Relaxed structures: P63/mmc Pm(0001) on Im-3m W(110)

5 cells of Pm(0001) on 8 of W(110), with [1-100] along [001]; the film is strained by −0.4% and −2.4% in the plane and +1.9% along its normal. The learned potential PET-MAD placed the film on the substrate, for up to three pairs of terminations. DFT then relaxed up to 6 Å on each side of the interface, with the rest of the substrate held and the rest of the film rigid, and the same atoms of each slab alone.

The interface (Pm20W48), relaxed in r2SCAN+rVV10:
68
Lattice="-3.6475 -5.1584 0 5.4713 -7.7376 0 0 0 35.84" pbc="T T F"
W -0.911 -9.024 6.625
W 1.825 -9.024 6.625
W -1.823 -6.445 6.625
W 0.913 -6.445 6.625
W 3.648 -6.445 6.625
W -2.735 -3.866 6.625
W 0.001 -3.866 6.625
W -0.911 -1.287 6.625
W 0.913 -10.315 8.776
W 0.001 -7.736 8.776
W 2.737 -7.736 8.776
W -3.646 -5.157 8.776
W -0.911 -5.157 8.776
W 1.825 -5.157 8.776
W -1.823 -2.578 8.776
W 0.913 -2.578 8.776
W 1.824 -9.027 11.004
W -1.824 -6.448 11.004
W 0.912 -6.448 11.004
W 3.647 -6.448 11.004
W -2.736 -3.869 11.004
W 0 -3.869 11.004
W 2.736 -3.869 11.004
W -0.912 -1.29 11.004
W 0.911 -10.315 13.235
W 3.645 -10.316 13.236
W 0 -7.739 13.234
W 2.735 -7.738 13.24
W -0.911 -5.157 13.239
W 1.825 -5.157 13.241
W 0.913 -2.579 13.235
W 0 -0.003 13.239
W 2.736 -11.598 15.466
W -0.908 -9.022 15.465
W 1.82 -9.029 15.47
W -1.823 -6.455 15.467
W 3.648 -6.455 15.467
W 0.912 -6.446 15.468
W -0.009 -3.87 15.466
W -0.905 -1.287 15.466
W 2.78 -7.715 17.65
W 1.79 -5.191 17.617
W 0.903 -10.294 17.698
W 3.596 -10.321 17.672
W 0.004 -7.751 17.702
W -0.918 -5.104 17.655
W 0.956 -2.576 17.681
W 0.009 -0.056 17.654
Pm 2.408 -4.514 20.336
Pm -0.557 -2.486 20.348
Pm 1.713 -11.779 20.353
Pm 1.964 -8.339 20.379
Pm -0.997 -6.191 20.354
Pm 2.953 -10.099 23.342
Pm -0.006 -8.046 23.356
Pm 3.298 -6.516 23.351
Pm -2.91 -5.992 23.358
Pm 0.365 -4.469 23.361
Pm 0.772 -10.036 26.294
Pm 4.054 -8.489 26.294
Pm 1.136 -6.425 26.294
Pm -1.782 -4.362 26.294
Pm 1.501 -2.814 26.294
Pm 2.825 -10.22 29.217
Pm -0.093 -8.157 29.217
Pm 3.19 -6.61 29.217
Pm 0.272 -4.546 29.217
Pm 0.637 -0.935 29.217

The strained slab of P63/mmc Pm(0001) alone (Pm20), relaxed in r2SCAN+rVV10:
20
Lattice="-3.6475 -5.1584 0 5.4713 -7.7376 0 0 0 22.4" pbc="T T F"
Pm 1.301 -12.121 6.944
Pm 1.649 -8.526 6.937
Pm -1.272 -6.464 6.941
Pm 2.014 -4.898 6.851
Pm -0.904 -2.827 6.979
Pm 2.469 -10.475 9.742
Pm -0.438 -8.393 9.728
Pm 2.831 -6.856 9.682
Pm -0.087 -4.788 9.707
Pm 0.267 -1.187 9.731
Pm 0.349 -10.374 12.724
Pm 3.631 -8.827 12.724
Pm 0.713 -6.763 12.724
Pm -2.205 -4.7 12.724
Pm 1.078 -3.152 12.724
Pm 2.402 -10.558 15.647
Pm -0.516 -8.495 15.647
Pm 2.767 -6.947 15.647
Pm -0.151 -4.884 15.647
Pm 0.214 -1.273 15.647
